Relaxed surfaces of AgCoF6 (P-1)

Miller indices refer to the conventional cell with roughly a = 4.8 Å, b = 5.0 Å, c = 5.3 Å, alpha = 64.7°, beta = 89.0°, gamma = 60.0°. A slab's termination, or an adsorbate's site, needn't be the most stable one. Unless it was free, the lattice is the bulk crystal's, which may come from another functional.

A (010) slab (3 Ag, 3 Co and 18 F atoms, net moment 6 μB), relaxed in r2SCAN:
24
Lattice="4.8248 0 0 -0.0955 5.3098 0 0 0 25.1063" pbc="T T F"
F 4.084 0.212 7.181
F 0.735 2.075 8.03
F 1.405 4.941 8.14
Co 0.034 0.522 8.688
Ag 2.382 3.184 8.751
F 3.406 1.421 9.264
F 4.087 4.277 9.345
F 0.812 0.848 10.236
F 1.681 3.476 11.022
F 3.248 0.018 11.92
F 3.929 2.884 11.964
Ag 0.115 1.11 12.553
Co 2.48 3.765 12.553
F 1.031 4.646 13.143
F 1.807 2.202 13.186
F 3.279 4.054 14.085
F 4.244 1.372 14.87
F 1.649 0.799 15.842
F 0.873 3.253 15.761
Co 0.197 1.698 16.418
Ag 2.578 4.346 16.356
F 3.555 2.589 16.966
F 4.321 0.145 17.076
F 0.972 2.008 17.926
